Relaxed surfaces of NbTa3Si2 (Cmmm)

Miller indices refer to the conventional cell with roughly a = 5.1 Å, b = 8.7 Å, c = 8.7 Å. A slab's termination, or an adsorbate's site, needn't be the most stable one. Unless it was free, the lattice is the bulk crystal's, which may come from another functional.

A (110) slab (6 Nb, 12 Si and 18 Ta atoms), relaxed in r2SCAN with the first 12 atoms held:
36
Lattice="5.0456 0 0 0 8.736 0 0 0 27.2767" pbc="T T F"
Ta 2.504 4.368 11.827
Ta 1.268 1.44 12.543
Si 3.791 2.184 12.543
Si 3.791 6.552 12.543
Ta 1.268 7.296 12.543
Ta 0.033 4.368 13.259
Nb 3.774 0 14.015
Si 0.014 2.184 14.732
Ta 2.536 2.949 14.732
Ta 2.536 5.787 14.732
Si 0.014 6.552 14.732
Nb 1.299 0 15.449
Ta 5.026 4.368 7.88
Si 1.335 2.17 7.969
Si 1.335 6.566 7.969
Ta 3.903 1.424 8.319
Ta 3.903 7.312 8.319
Ta 2.523 4.368 8.899
Nb 1.25 0 9.468
Ta 0.011 2.926 10.336
Ta 0.011 5.81 10.336
Si 2.51 2.164 10.354
Si 2.51 6.572 10.354
Nb 3.855 0 11.06
Ta 5.004 4.368 16.204
Ta 3.8 1.455 16.942
Si 1.302 2.195 16.92
Si 1.302 6.541 16.92
Ta 3.8 7.281 16.942
Ta 2.559 4.368 17.768
Nb 1.273 0 18.422
Ta 4.947 2.978 18.933
Ta 4.947 5.758 18.933
Si 2.468 2.23 19.301
Si 2.468 6.506 19.301
Nb 3.829 0 19.381

A (110) slab (12 Nb, 24 Si and 36 Ta atoms), relaxed in r2SCAN with the first 26 atoms held:
72
Lattice="8.736 0 0 0 10.0913 0 0 0 28.0325" pbc="T T F"
Nb 0 1.272 11.827
Nb 0 6.317 11.827
Ta 2.949 2.509 12.545
Ta 5.787 2.509 12.545
Si 2.184 5.032 12.545
Si 6.552 5.032 12.545
Ta 2.949 7.555 12.545
Ta 5.787 7.555 12.545
Si 2.184 10.078 12.545
Si 6.552 10.078 12.545
Nb 0 3.747 13.262
Nb 0 8.792 13.262
Ta 4.368 0.005 14.017
Ta 4.368 5.051 14.017
Ta 1.44 1.241 14.733
Ta 7.296 1.241 14.733
Si 2.184 3.764 14.733
Si 6.552 3.764 14.733
Ta 1.44 6.287 14.733
Ta 7.296 6.287 14.733
Si 2.184 8.809 14.733
Si 6.552 8.809 14.733
Ta 4.368 2.476 15.449
Ta 4.368 7.522 15.449
Nb 0 3.781 16.205
Nb 0 8.826 16.205
Nb 0 8.853 7.895
Si 2.215 7.473 7.975
Si 6.521 7.473 7.975
Si 2.205 2.43 8.09
Si 6.531 2.43 8.09
Ta 2.992 9.963 8.35
Ta 5.744 9.963 8.35
Ta 3.006 4.938 8.376
Ta 5.73 4.938 8.376
Nb 0 1.274 8.93
Nb 0 6.26 8.934
Ta 4.368 2.517 9.542
Ta 4.368 7.55 9.484
Ta 1.45 3.797 10.347
Ta 7.286 3.797 10.347
Ta 1.457 8.828 10.319
Ta 7.279 8.828 10.319
Si 2.196 1.287 10.362
Si 6.54 1.287 10.362
Si 2.197 6.324 10.371
Si 6.539 6.324 10.371
Ta 4.368 4.965 11.084
Ta 4.368 10.014 11.074
Si 2.173 2.49 16.915
Si 6.563 2.49 16.915
Ta 2.931 5.039 16.936
Ta 5.805 5.039 16.936
Ta 2.932 10.073 16.93
Ta 5.804 10.073 16.93
Si 2.151 7.529 16.955
Si 6.585 7.529 16.955
Nb 0 1.185 17.659
Nb 0 6.23 17.823
Ta 4.368 2.509 18.341
Ta 4.368 7.506 18.374
Ta 1.446 3.799 19.015
Ta 7.29 3.799 19.015
Ta 1.415 8.929 19.035
Ta 7.321 8.929 19.035
Si 2.248 1.319 19.268
Si 6.488 1.319 19.268
Si 2.163 6.31 19.308
Si 6.573 6.31 19.308
Ta 4.368 4.964 19.424
Ta 4.368 9.968 19.405
Nb 0 1.103 20.322

A (001) slab (4 Nb, 8 Si and 12 Ta atoms), relaxed in r2SCAN with the first 12 atoms held:
24
Lattice="5.0456 0 0 -2.5092 4.3775 0 0 0 30.9318" pbc="T T F"
Ta 2.504 1.473 11.818
Ta 0.033 2.905 11.818
Ta 0 0 13.237
Si 2.523 0 14.002
Si -1.255 2.189 14.002
Ta 1.268 2.189 14.746
Nb 3.808 0.717 16.186
Nb -1.272 3.66 16.186
Ta 1.268 2.189 17.626
Si 2.523 0 18.37
Si -1.255 2.189 18.37
Ta 0 0 19.135
Nb 3.869 0.682 7.612
Nb -1.333 3.696 7.612
Ta 1.268 2.189 8.724
Si 2.523 0 9.654
Si -1.255 2.189 9.654
Ta 0 0 10.408
Ta 2.509 1.47 20.59
Ta 0.027 2.908 20.59
Ta 0 0 21.894
Si 2.523 0 22.91
Si -1.255 2.189 22.91
Ta 1.268 2.189 23.119

A (111) slab (6 Nb, 12 Si and 18 Ta atoms), relaxed in r2SCAN:
36
Lattice="5.0456 0 0 2.5092 9.7714 0 0 0 25.3609" pbc="T T F"
Si 5.057 3.883 7.622
Si 3.787 8.73 7.611
Nb 1.35 1.54 7.661
Ta 5.173 6.446 7.683
Ta 2.543 4.6 8.215
Ta 6.314 9.457 8.201
Ta 3.806 2.237 9.353
Ta 2.534 7.111 9.363
Si 1.27 2.968 9.756
Si 5.045 7.856 9.78
Nb 1.237 0.335 10.036
Ta 5.02 5.213 10.07
Ta 2.579 4.567 11.384
Nb 6.364 9.451 11.384
Si 2.538 1.94 11.667
Si 6.315 6.828 11.685
Ta 5.058 2.636 12.045
Ta 3.786 7.5 12.05
Ta 1.26 0.311 13.311
Ta 5.034 5.175 13.316
Si 3.776 0.982 13.676
Si 2.508 5.87 13.693
Ta 2.467 3.243 13.977
Nb 6.236 8.131 13.976
Ta 5.071 2.598 15.291
Nb 3.809 7.475 15.325
Si 3.776 4.843 15.605
Si 2.51 9.726 15.58
Ta 2.512 0.7 15.998
Ta 6.285 5.573 16.008
Ta 2.502 3.211 17.146
Ta 6.286 8.124 17.16
Ta 4.919 1.364 17.678
Si 5.034 3.927 17.739
Nb 3.696 6.271 17.7
Si 3.768 8.852 17.75

A (112) slab (8 Nb, 16 Si and 24 Ta atoms), relaxed in r2SCAN:
48
Lattice="5.0456 0 0 -0.0273 12.368 0 0 0 27.2679" pbc="T T F"
Si 4.963 10.837 7.37
Ta 0.097 0.914 8.162
Ta 2.523 11.352 8.178
Ta 3.727 8.778 8.581
Nb 1.175 6.628 8.713
Si 1.192 9.217 8.733
Si 3.767 3.142 8.831
Ta 1.234 3.669 9.538
Nb 3.783 5.669 9.533
Ta 2.503 1.047 9.949
Ta 5.005 11.286 10.04
Si 5.013 1.577 10.59
Si 2.502 7.747 10.569
Ta 2.488 10.315 10.987
Ta 0.009 8.336 11.058
Ta 1.265 5.627 11.54
Nb 3.763 3.642 11.573
Si 1.256 0.01 12.071
Si 3.79 6.224 12.086
Ta 3.775 0.524 12.643
Nb 1.303 2.605 12.6
Ta 2.46 8.238 13.13
Ta 4.997 10.28 13.102
Si 2.479 10.818 13.615
Si 0.003 4.649 13.652
Ta 0.022 7.229 14.138
Ta 2.531 5.187 14.166
Ta 3.78 2.575 14.625
Nb 1.207 0.494 14.668
Si 1.253 3.089 15.197
Si 3.738 9.242 15.182
Ta 1.217 9.84 15.728
Nb 3.765 11.824 15.694
Ta 2.473 7.13 16.21
Ta -0.006 5.152 16.281
Si 2.542 1.521 16.678
Si 5.025 7.72 16.699
Ta 2.523 4.18 17.228
Ta 0.006 2.051 17.319
Nb 3.745 9.797 17.735
Ta 1.248 11.798 17.73
Si 3.761 12.325 18.437
Si 1.29 6.25 18.535
Nb 1.307 8.839 18.555
Ta 3.801 6.689 18.687
Ta 2.413 2.185 19.106
Ta 5.004 4.114 19.09
Si 2.564 4.63 19.898

A (131) slab (10 Nb, 20 Si and 30 Ta atoms), relaxed in r2SCAN:
60
Lattice="8.755 0 0 4.3697 9.093 0 0 0 25.807" pbc="T T F"
Si 4.295 3.517 7.368
Si 10.846 8.042 7.372
Ta 8.782 4.311 7.912
Ta 6.595 8.836 7.9
Nb 4.997 0.983 8.143
Nb 8.029 1.058 8.134
Ta 5.833 5.606 8.149
Ta 2.833 5.524 8.188
Si 6.508 3.134 8.375
Si 4.318 7.682 8.355
Ta 2.185 2.498 8.481
Ta 8.75 7.014 8.499
Si 8.74 2.759 9.91
Si 6.552 7.31 9.918
Ta 4.412 3.533 10.069
Ta 10.981 8.065 10.065
Nb 0.673 0.258 10.45
Nb 3.697 0.337 10.465
Ta 7.236 4.809 10.463
Ta 10.24 4.878 10.48
Ta 6.531 1.734 10.825
Ta 4.34 6.266 10.814
Si 2.179 2.417 11.092
Si 8.74 6.968 11.103
Si 4.385 2.116 12.316
Si 10.946 6.663 12.317
Ta 8.739 2.844 12.517
Ta 6.539 7.371 12.516
Ta 2.888 4.184 12.942
Ta 5.867 4.209 12.865
Nb 9.445 8.733 12.947
Nb 12.435 8.753 12.86
Ta 2.216 1.022 13.291
Ta 8.771 5.549 13.29
Si 6.564 1.73 13.49
Si 4.37 6.277 13.491
Si 8.77 1.425 14.704
Si 6.576 5.976 14.715
Ta 4.415 2.127 14.993
Ta 10.979 6.659 14.982
Ta 7.27 3.515 15.327
Ta 10.274 3.584 15.344
Nb 5.058 8.056 15.342
Nb 8.082 8.135 15.357
Ta 6.529 0.328 15.742
Ta 4.343 4.86 15.738
Si 2.203 1.083 15.889
Si 8.77 5.634 15.897
Ta 8.76 1.379 17.308
Ta 6.57 5.895 17.326
Si 11.002 5.259 17.432
Si 4.437 0.711 17.452
Ta 5.922 2.869 17.619
Ta 2.922 2.787 17.658
Nb 9.481 7.335 17.673
Nb 3.758 7.41 17.664
Ta 8.728 4.082 17.895
Ta 6.53 8.65 17.907
Si 6.664 0.351 18.435
Si 4.46 4.876 18.439

A (113) slab (10 Nb, 20 Si and 30 Ta atoms), relaxed in r2SCAN:
60
Lattice="5.0456 0 0 2.4819 15.7727 0 0 0 25.8106" pbc="T T F"
Si 1.234 0.687 7.37
Si 2.473 8.554 7.374
Nb 3.71 4.174 7.86
Ta 4.936 12.039 7.919
Ta 2.48 14.136 8.139
Ta 3.824 1.073 8.191
Ta 1.232 6.289 8.167
Ta 5.059 8.985 8.179
Si 4.992 14.593 8.317
Si 3.748 6.714 8.4
Nb 1.265 3.052 8.489
Ta 2.46 10.894 8.494
Si 5.041 4.879 9.906
Si 6.306 12.761 9.92
Nb 1.266 0.537 10.059
Ta 2.49 8.439 10.073
Ta 3.808 13.225 10.448
Ta 3.802 2.614 10.469
Ta 2.546 5.345 10.486
Ta 5.052 10.479 10.467
Ta 5.031 7.309 10.831
Nb 6.275 15.205 10.809
Si 1.27 3.047 11.089
Si 2.519 10.936 11.101
Si 2.513 1.199 12.308
Si 3.753 9.083 12.323
Ta 4.998 4.85 12.521
Nb 6.234 12.738 12.52
Ta 5.042 1.647 12.94
Ta 2.512 6.836 12.871
Ta 6.283 9.526 12.937
Ta 3.754 14.73 12.873
Ta 2.557 3.633 13.29
Nb 3.802 11.519 13.291
Si 5.042 7.285 13.502
Si 6.284 15.173 13.488
Si 1.239 5.437 14.721
Si 2.472 13.32 14.71
Ta 2.524 1.174 14.98
Nb 3.762 9.051 15.002
Ta 5.009 3.138 15.325
Ta 3.753 5.869 15.342
Ta 4.985 13.777 15.343
Ta 6.228 11.031 15.362
Ta 0.019 0.044 15.737
Nb 6.289 7.946 15.751
Si 2.514 3.605 15.905
Si 3.731 11.495 15.89
Nb 1.244 5.431 17.322
Ta 2.531 13.362 17.317
Si 3.807 1.77 17.41
Si 5.045 9.663 17.494
Ta 1.277 2.194 17.644
Ta 3.731 7.41 17.619
Ta 4.978 15.271 17.631
Ta 2.511 10.12 17.671
Ta 5.101 12.217 17.892
Nb 3.845 4.309 17.95
Si 1.275 7.796 18.441
Si 2.518 15.702 18.437

A (010) slab (6 Nb, 12 Si and 18 Ta atoms), relaxed in r2SCAN with the first 12 atoms held:
36
Lattice="5.0592 0 0 0 8.736 0 0 0 26.5692" pbc="T T F"
Ta 0 1.44 11.816
Ta 2.53 2.949 11.816
Ta 2.53 5.787 11.816
Ta 0 7.296 11.816
Nb 2.53 0 13.246
Ta 0 4.368 13.244
Si 1.265 2.184 13.999
Si 3.794 2.184 13.999
Si 1.265 6.552 13.999
Si 3.794 6.552 13.999
Nb 0 0 14.751
Ta 2.53 4.368 14.754
Ta 2.53 1.426 7.598
Ta 0 2.976 7.605
Ta 0 5.76 7.605
Ta 2.53 7.31 7.598
Nb 0 0 8.671
Ta 2.53 4.368 8.692
Si 1.263 2.182 9.655
Si 3.797 2.182 9.655
Si 1.263 6.554 9.655
Si 3.797 6.554 9.655
Nb 2.53 0 10.377
Ta 0 4.368 10.383
Ta 2.53 1.444 16.216
Ta 0 2.945 16.21
Ta 0 5.791 16.21
Ta 2.53 7.292 16.216
Nb 0 0 17.517
Ta 2.53 4.368 17.521
Si 1.267 2.191 18.499
Si 3.792 2.191 18.499
Si 1.267 6.545 18.499
Si 3.792 6.545 18.499
Nb 2.53 0 18.79
Ta 0 4.368 18.78

A (130) slab (10 Nb, 20 Si and 30 Ta atoms), relaxed in r2SCAN with the first 24 atoms held:
60
Lattice="8.736 0 0 0 8.755 0 0 0 26.2979" pbc="T T F"
Nb 0 0.713 11.236
Si 2.184 2.185 11.258
Si 6.552 2.185 11.258
Nb 0 3.656 11.279
Ta 1.44 6.562 11.258
Ta 7.296 6.562 11.258
Ta 4.368 1.465 12.543
Ta 2.949 4.37 12.519
Ta 5.787 4.37 12.519
Ta 4.368 7.274 12.496
Si 2.184 8.747 12.519
Si 6.552 8.747 12.519
Ta 1.44 2.177 13.781
Ta 7.296 2.177 13.781
Nb 0 5.083 13.759
Si 2.184 6.554 13.781
Si 6.552 6.554 13.781
Nb 0 8.026 13.802
Ta 4.368 2.889 15.018
Si 2.184 4.362 15.042
Si 6.552 4.362 15.042
Ta 2.949 8.739 15.042
Ta 5.787 8.739 15.042
Ta 4.368 5.835 15.066
Si 2.204 0.085 7.4
Si 6.532 0.085 7.4
Ta 4.368 1.519 7.611
Ta 3.094 4.294 7.658
Ta 5.642 4.294 7.658
Ta 4.368 7.335 7.654
Si 2.069 6.586 8.529
Si 6.667 6.586 8.529
Nb 0 4.962 8.736
Ta 1.511 2.192 8.752
Ta 7.225 2.192 8.752
Nb 0 8.22 8.863
Ta 4.368 2.857 10
Si 2.194 4.403 10.025
Si 6.542 4.403 10.025
Ta 4.368 5.897 10.02
Ta 2.967 8.699 9.993
Ta 5.769 8.699 9.993
Nb 0 0.643 16.293
Si 2.167 2.145 16.278
Si 6.569 2.145 16.278
Nb 0 3.701 16.308
Ta 1.421 6.603 16.311
Ta 7.315 6.603 16.311
Ta 4.368 1.571 17.549
Ta 2.882 4.356 17.536
Ta 5.854 4.356 17.536
Ta 4.368 7.119 17.451
Si 2.298 8.722 17.78
Si 6.438 8.722 17.78
Ta 1.285 2.254 18.654
Ta 7.451 2.254 18.654
Nb 0 5.02 18.729
Nb 0 7.98 18.66
Si 2.176 6.452 18.896
Si 6.56 6.452 18.896

A (201) slab (10 Nb, 20 Si and 30 Ta atoms), relaxed in r2SCAN with the first 21 atoms held:
60
Lattice="8.7314 0 0 4.3657 9.0949 0 0 0 26.8362" pbc="T T F"
Nb 7.301 8.391 11.489
Nb 10.162 8.391 11.489
Ta 8.731 0.68 11.89
Si 6.549 5.942 12.097
Si 10.914 5.942 12.097
Ta 4.366 2.129 12.31
Ta 7.304 3.492 12.704
Ta 10.159 3.492 12.704
Ta 4.366 4.855 13.099
Si 2.183 1.043 13.312
Si 6.549 1.043 13.312
Ta 8.731 6.304 13.519
Nb 5.796 7.688 13.919
Nb 11.667 7.688 13.919
Ta 8.731 9.071 14.32
Si 6.549 5.238 14.527
Si 10.914 5.238 14.527
Ta 8.731 1.426 14.739
Ta 2.938 2.789 15.134
Ta 5.794 2.789 15.134
Ta 8.731 4.151 15.529
Ta 4.366 3.761 7.85
Ta 7.297 4.873 8.042
Ta 10.166 4.873 8.042
Si 2.199 2.391 8.292
Si 6.532 2.391 8.292
Ta 4.366 6.283 8.344
Ta 8.731 7.604 8.785
Nb 5.779 9.063 9.138
Nb 11.684 9.063 9.138
Ta 4.366 1.324 9.45
Ta 8.731 2.79 9.729
Si 6.538 6.656 9.671
Si 10.925 6.656 9.671
Ta 2.92 4.177 10.292
Ta 5.811 4.177 10.292
Ta 8.731 5.52 10.693
Si 2.174 1.751 10.85
Si 6.557 1.751 10.85
Ta 4.366 7.015 11.113
Si 2.168 0.336 15.761
Si 6.563 0.336 15.761
Ta 4.366 5.643 15.945
Nb 7.28 7.01 16.369
Nb 10.182 7.01 16.369
Si 2.191 4.545 16.934
Si 6.54 4.545 16.934
Ta 4.366 8.432 16.906
Ta 4.366 0.756 17.141
Ta 1.434 2.123 17.516
Ta 7.298 2.123 17.516
Ta 4.366 3.517 17.958
Ta 8.731 4.801 18.334
Si 6.56 8.823 18.349
Si 10.903 8.823 18.349
Nb 5.758 6.353 18.618
Nb 11.705 6.353 18.618
Ta 8.731 7.5 18.757
Si 2.206 3.918 19.302
Si 6.525 3.918 19.302

A (100) slab (10 Nb, 20 Si and 30 Ta atoms), relaxed in r2SCAN:
60
Lattice="8.7314 0 0 0 8.736 0 0 0 27.5481" pbc="T T F"
Si 2.178 2.203 7.548
Si 6.553 2.203 7.548
Ta 4.366 1.455 8.71
Ta 0 2.945 8.741
Ta 2.97 4.38 8.814
Ta 5.761 4.38 8.814
Nb 1.404 8.733 8.781
Nb 7.327 8.733 8.781
Ta 0 5.74 8.904
Ta 4.366 7.315 8.872
Si 2.184 6.557 9.933
Si 6.548 6.557 9.933
Si 2.186 2.181 9.976
Si 6.546 2.181 9.976
Ta 0 1.461 11.24
Ta 4.366 2.923 11.248
Ta 4.366 5.805 11.239
Ta 0 7.281 11.232
Nb 2.921 8.731 11.241
Nb 5.81 8.731 11.241
Ta 1.443 4.371 11.252
Ta 7.289 4.371 11.252
Si 2.182 2.181 12.517
Si 6.549 2.181 12.517
Si 2.182 6.554 12.503
Si 6.549 6.554 12.503
Nb 1.416 0 13.774
Nb 7.315 0 13.774
Ta 4.366 1.429 13.778
Ta 0 2.956 13.777
Ta 2.949 4.368 13.774
Ta 5.782 4.368 13.774
Ta 0 5.78 13.771
Ta 4.366 7.307 13.77
Si 2.182 2.182 15.045
Si 6.549 2.182 15.045
Si 2.182 6.555 15.031
Si 6.549 6.555 15.031
Nb 2.921 0.005 16.307
Nb 5.81 0.005 16.307
Ta 0 1.455 16.316
Ta 4.366 2.931 16.309
Ta 1.443 4.365 16.296
Ta 7.289 4.365 16.296
Ta 4.366 5.813 16.3
Ta 0 7.275 16.308
Si 2.184 2.179 17.615
Si 6.548 2.179 17.615
Si 2.186 6.555 17.572
Si 6.546 6.555 17.572
Ta 0 2.996 18.644
Ta 4.366 1.421 18.676
Ta 2.97 4.356 18.734
Ta 5.761 4.356 18.734
Nb 1.404 0.003 18.767
Nb 7.327 0.003 18.767
Ta 0 5.791 18.807
Ta 4.366 7.281 18.838
Si 2.178 6.533 20
Si 6.553 6.533 20

A (130) slab (20 Nb, 40 Si and 60 Ta atoms), relaxed in r2SCAN:
120
Lattice="8.755 0 0 0 17.4721 0 0 0 27.5614" pbc="T T F"
Si 0.127 2.19 7.424
Si 0.127 6.546 7.424
Ta 4.333 3.111 7.708
Ta 1.538 4.368 7.672
Ta 7.376 4.368 7.657
Ta 4.333 5.625 7.708
Si 6.631 2.102 8.55
Si 6.631 6.634 8.55
Si 6.631 10.888 8.63
Si 6.631 15.32 8.63
Nb 5.074 0.058 8.83
Ta 2.22 1.513 8.801
Ta 2.22 7.223 8.801
Nb 5.074 8.678 8.83
Nb 8.155 8.763 8.816
Nb 8.155 17.445 8.816
Ta 2.085 10.05 8.9
Ta 2.085 16.158 8.9
Si 4.377 11.019 9.684
Si 4.377 15.189 9.684
Ta 8.736 2.95 10.024
Ta 5.943 4.368 10.049
Ta 8.736 5.786 10.024
Ta 8.73 11.624 9.984
Ta 2.811 13.104 9.969
Ta 5.96 13.104 10.033
Ta 8.73 14.584 9.984
Si 4.426 2.211 10.082
Ta 2.873 4.368 10.067
Si 4.426 6.525 10.082
Nb 0.678 8.738 11.233
Ta 6.489 10.152 11.206
Ta 6.489 16.056 11.206
Nb 0.678 17.47 11.233
Ta 6.605 1.432 11.251
Si 2.203 2.163 11.324
Si 2.203 6.573 11.324
Ta 6.605 7.304 11.251
Nb 3.692 8.824 11.252
Si 2.177 10.942 11.253
Si 2.177 15.266 11.253
Nb 3.692 17.384 11.252
Ta 4.385 11.686 12.431
Ta 7.253 13.104 12.437
Ta 4.385 14.522 12.431
Ta 7.269 4.368 12.533
Si 8.719 10.911 12.487
Ta 1.448 13.104 12.526
Si 8.719 15.297 12.487
Si 0.001 2.197 12.568
Ta 4.386 2.965 12.58
Ta 1.471 4.368 12.606
Ta 4.386 5.771 12.58
Si 0.001 6.539 12.568
Nb 5.067 0.004 13.733
Nb 5.067 8.732 13.733
Ta 2.176 10.169 13.734
Si 6.539 10.904 13.746
Si 6.539 15.304 13.746
Ta 2.176 16.039 13.734
Ta 2.178 1.433 13.828
Si 6.57 2.168 13.816
Si 6.57 6.568 13.816
Ta 2.178 7.303 13.828
Nb 8.042 8.74 13.829
Nb 8.042 17.468 13.829
Ta 2.906 4.368 15.036
Si 4.353 10.933 14.994
Ta 8.723 11.701 14.981
Ta 2.883 13.104 14.955
Ta 5.84 13.104 15.028
Ta 8.723 14.508 14.981
Si 4.353 15.275 14.994
Si 4.39 2.175 15.074
Ta 8.724 2.95 15.13
Ta 5.856 4.368 15.125
Ta 8.724 5.786 15.13
Si 4.39 6.561 15.074
Si 2.151 10.899 16.238
Si 2.151 15.309 16.238
Nb 3.676 0.002 16.328
Nb 0.662 0.088 16.309
Si 2.177 2.206 16.309
Si 2.177 6.53 16.309
Nb 0.662 8.648 16.309
Nb 3.676 8.734 16.328
Ta 6.504 10.168 16.31
Ta 6.504 16.04 16.31
Ta 6.62 1.416 16.356
Ta 6.62 7.32 16.356
Ta 7.149 4.368 17.529
Si 8.683 10.947 17.479
Ta 4.373 11.686 17.537
Ta 1.481 13.104 17.495
Ta 7.166 13.104 17.512
Ta 4.373 14.522 17.537
Si 8.683 15.261 17.479
Ta 4.378 2.888 17.578
Ta 1.543 4.368 17.592
Ta 4.378 5.848 17.578
Si 8.732 2.283 17.877
Si 8.732 6.453 17.877
Nb 4.954 0.027 18.746
Ta 2.269 1.314 18.661
Ta 2.269 7.422 18.661
Nb 4.954 8.709 18.746
Nb 8.035 8.794 18.731
Nb 8.035 17.414 18.731
Ta 2.134 10.249 18.76
Ta 2.134 15.959 18.76
Si 6.478 2.152 18.932
Si 6.478 6.584 18.932
Si 6.478 10.838 19.012
Si 6.478 15.37 19.012
Ta 0.021 11.847 19.853
Ta 2.816 13.104 19.889
Ta 5.733 13.104 19.904
Ta 0.021 14.361 19.853
Si 4.227 10.927 20.137
Si 4.227 15.282 20.137
